Relaxed crystal structures

RbSrBi (P4/nmm), relaxed in r2SCAN+rVV10:
{"group": "P4/nmm", "origin": 2, "cell": {"a": 5.688, "c": 8.698}, "sites": [["Sr", "2a", 0.75, 0.25, 0], ["Rb", "2c", 0.25, 0.25, 0.6302], ["Bi", "2c", 0.25, 0.25, 0.2072]]}

RbSrBi (Pnma), relaxed in r2SCAN+rVV10:
{"group": "Pnma", "cell": {"a": 9.445, "b": 5.602, "c": 9.797}, "sites": [["Rb", "4c", 0.0113, 0.25, 0.673], ["Sr", "4c", 0.1489, 0.25, 0.0808], ["Bi", "4c", 0.2906, 0.25, 0.3966]]}

Cs2SrCaBi2 (Pmc21), relaxed in r2SCAN+rVV10:
{"group": "Pmc2_1", "cell": {"a": 5.637, "b": 9.228, "c": 9.92}, "sites": [["Cs", "2a", 0, 0.3994, 0.001], ["Cs", "2b", 0.5, 0.0951, 0.9992], ["Ca", "2a", 0, 0.8259, 0.1393], ["Sr", "2b", 0.5, 0.6759, 0.8541], ["Bi", "2a", 0, 0.1261, 0.3122], ["Bi", "2b", 0.5, 0.355, 0.6889]]}

Cs2SrCaBi2 (P21/m), relaxed in r2SCAN+rVV10:
{"group": "P2_1/m", "cell": {"a": 9.922, "b": 5.631, "c": 9.239, "beta": 89.83}, "sites": [["Cs", "2e", -0.0006, 0.25, 0.6571], ["Cs", "2e", 0.5037, 0.25, 0.8521], ["Ca", "2e", 0.1391, 0.25, 0.0727], ["Sr", "2e", 0.646, 0.25, 0.4228], ["Bi", "2e", 0.3074, 0.25, 0.3758], ["Bi", "2e", 0.8158, 0.25, 0.105]]}

Cs2SrCaBi2 (P21/m), relaxed in r2SCAN:
{"group": "P2_1/m", "cell": {"a": 9.985, "b": 5.665, "c": 9.374, "beta": 89.79}, "sites": [["Cs", "2e", 0.001, 0.25, 0.6594], ["Cs", "2e", 0.5066, 0.25, 0.8505], ["Ca", "2e", 0.1387, 0.25, 0.0731], ["Sr", "2e", 0.6457, 0.25, 0.4224], ["Bi", "2e", 0.3069, 0.25, 0.3768], ["Bi", "2e", 0.8157, 0.25, 0.1045]]}

K2SrMgBi2 (Pmc21), relaxed in r2SCAN+rVV10:
{"group": "Pmc2_1", "cell": {"a": 5.074, "b": 9.965, "c": 8.317}, "sites": [["K", "2a", 0, 0.4231, 0.99], ["K", "2b", 0.5, 0.6603, 0.8012], ["Mg", "2a", 0, 0.8248, 0.1196], ["Sr", "2b", 0.5, 0.046, -0.0358], ["Bi", "2a", 0, 0.1098, 0.2511], ["Bi", "2b", 0.5, 0.3134, 0.7123]]}

Cs2SrCaBi2 (P-4m2), relaxed in r2SCAN+rVV10:
{"group": "P-4m2", "cell": {"a": 5.611, "c": 8.922}, "sites": [["Sr", "1a", 0, 0, 0], ["Ca", "1b", 0.5, 0.5, 0], ["Bi", "2g", 0, 0.5, 0.1959], ["Cs", "2g", 0, 0.5, 0.6333]]}

Cs2SrCaBi2 (Pccm), relaxed in r2SCAN+rVV10:
{"group": "Pccm", "cell": {"a": 7.949, "b": 8.904, "c": 7.93}, "sites": [["Sr", "2e", 0, 0, 0.25], ["Ca", "2f", 0.5, 0, 0.25], ["Bi", "4q", 0.262, 0.1947, 0], ["Cs", "4q", 0.2541, 0.6332, 0]]}
